Relaxed structures: Sb(0001) on YF3(111) (β-YF3 structure)

The metal film is strained to fit the substrate, and the learned potential PET-MAD placed it. DFT then relaxed the substrate's upper half and the film's two nearest planes, with the rest of the film rigid.

The substrate's slab alone (72 F and 24 Y atoms), relaxed in r2SCAN+rVV10:
96
Lattice="7.7072 0 0 -2.8039 15.4464 0 0 0 31.9231" pbc="T T F"
F -0.987 6.795 5.5
F 1.465 14.518 5.5
F 1.054 1.328 5.818
F 3.506 9.052 5.818
F 6.737 3.662 6.091
F 4.523 5.338 6.112
F 1.482 11.386 6.091
F -0.733 13.062 6.112
Y 4.762 7.451 6.529
Y -0.494 15.174 6.529
F 4.141 1.261 6.56
F -1.115 8.984 6.56
F 2.615 3.462 6.693
F 5.067 11.185 6.693
Y 0.454 7.324 7.004
Y 2.905 15.047 7.004
Y 4.776 3.373 7.166
Y -0.479 11.096 7.166
F 6.476 1.601 7.388
F 2.681 6.955 7.369
F 1.22 9.325 7.388
F -2.574 14.678 7.369
Y 0.62 2.959 7.475
Y 3.072 10.682 7.475
F 0.86 5.274 7.773
F 3.312 12.997 7.773
F 6.22 6.739 8.098
F 0.965 14.463 8.098
F 2.011 1.221 8.188
F 4.463 8.944 8.188
F 6.459 3.982 8.595
F 1.204 11.705 8.595
F 4.11 4.926 8.676
F -1.146 12.649 8.676
F 4.42 2.166 9.217
F 0.817 7.484 9.17
F -0.836 9.89 9.217
F 3.269 15.207 9.17
F 1.962 3.548 9.325
F 4.414 11.271 9.325
Y 2.243 5.787 9.659
Y 4.695 13.51 9.659
F 0.08 1.859 9.786
F 2.531 9.582 9.786
F 4.093 7.111 9.885
F -1.162 14.835 9.885
Y 5.788 5.578 10.058
Y 0.533 13.301 10.058
Y 2.265 1.579 10.376
Y 4.717 9.302 10.376
F 3.97 0.038 10.596
F 0.277 5.317 10.629
F -1.285 7.761 10.596
F 2.729 13.04 10.629
Y 5.826 1.395 10.816
Y 0.571 9.118 10.816
F 6.123 3.598 11.156
F 0.867 11.321 11.156
F 3.645 4.946 11.255
F 1.982 7.387 11.299
F -1.61 12.669 11.255
F 4.434 15.11 11.299
F 3.944 2.236 11.784
F -1.312 9.959 11.784
F 1.581 3.168 11.873
F 4.033 10.892 11.873
F 6.063 5.908 12.283
F 0.807 13.631 12.283
F 1.837 0.418 12.361
F 4.289 8.141 12.361
F 7.194 1.879 12.712
F 1.938 9.602 12.712
Y -0.274 4.183 13.036
Y 2.178 11.906 13.036
F 5.379 0.195 13.118
F 1.572 5.537 13.074
F 0.124 7.918 13.118
F 4.024 13.261 13.074
Y 3.271 3.765 13.304
Y -1.984 11.488 13.304
Y 2.351 7.541 13.453
Y 4.803 15.264 13.453
F 5.433 3.678 13.788
F 0.177 11.401 13.788
F 3.916 5.882 13.887
Y 5.746 7.421 13.922
F -1.339 13.605 13.887
Y 0.491 15.145 13.922
F 3.531 1.807 14.356
F 1.322 3.485 14.4
F -1.725 9.53 14.356
F 3.774 11.208 14.4
F -0.717 5.815 14.663
F 1.735 13.538 14.663
F 1.339 0.343 14.961
F 3.79 8.066 14.961

The strained film alone (42 Sb atoms), relaxed in r2SCAN+rVV10:
42
Lattice="7.7072 0 0 -2.8039 15.4464 0 0 0 31.9231" pbc="T T F"
Sb 3.957 0.678 16.752
Sb 0.253 2.885 16.752
Sb 4.257 5.091 16.752
Sb 0.553 7.298 16.752
Sb 4.557 9.505 16.752
Sb 0.853 11.711 16.752
Sb 4.856 13.918 16.752
Sb 1.402 0.65 18.225
Sb 5.405 2.856 18.225
Sb 1.702 5.063 18.225
Sb 5.705 7.269 18.225
Sb 2.002 9.476 18.225
Sb -1.702 11.683 18.225
Sb 2.302 13.889 18.225
Sb 6.514 0.519 20.484
Sb 2.81 2.725 20.484
Sb -0.893 4.932 20.484
Sb 3.11 7.139 20.484
Sb -0.593 9.345 20.484
Sb 3.41 11.552 20.484
Sb -0.293 13.759 20.484
Sb 3.945 0.519 21.995
Sb 0.241 2.725 21.995
Sb 4.245 4.932 21.995
Sb 0.541 7.139 21.995
Sb 4.545 9.345 21.995
Sb 0.841 11.552 21.995
Sb 4.845 13.759 21.995
Sb 1.376 0.519 24.266
Sb 5.379 2.725 24.266
Sb 1.676 4.932 24.266
Sb 5.679 7.139 24.266
Sb 1.976 9.345 24.266
Sb -1.728 11.552 24.266
Sb 2.276 13.759 24.266
Sb 6.514 0.519 25.776
Sb 2.81 2.725 25.776
Sb -0.893 4.932 25.776
Sb 3.11 7.139 25.776
Sb -0.593 9.345 25.776
Sb 3.41 11.552 25.776
Sb -0.293 13.759 25.776
